Relaxed surfaces of GaS (C2/m)

Miller indices refer to the conventional cell with roughly a = 16.2 Å, b = 3.6 Å, c = 9.6 Å, beta = 106.5°. A slab's termination, or an adsorbate's site, needn't be the most stable one. Unless it was free, the lattice is the bulk crystal's, which may come from another functional.

A (20-1) slab (12 Ga and 12 S atoms), relaxed in r2SCAN+rVV10:
24
Lattice="3.5799 0 0 1.79 10.7684 0 0 0 25.7413" pbc="T T F"
S 3.58 4.992 6.951
S 1.79 1.742 7.762
S 1.79 8.198 7.855
Ga 1.79 4.054 8.115
Ga 3.58 6.805 8.415
Ga 3.58 1.158 9.159
Ga 1.79 9.58 9.788
Ga 1.79 3.939 10.519
Ga 3.58 6.679 10.819
S 3.58 2.552 11.083
S 3.58 8.985 11.183
S 1.79 5.745 11.978
S 1.79 0.766 13.764
S 1.79 8.294 14.558
S 3.58 3.958 14.658
Ga 1.79 10.6 14.923
Ga 1.79 2.571 15.223
Ga 3.58 7.699 15.953
Ga 3.58 5.353 16.582
Ga 1.79 10.474 17.327
Ga 1.79 2.456 17.626
S 3.58 9.081 17.886
S 1.79 4.769 17.98
S 3.58 1.519 18.791
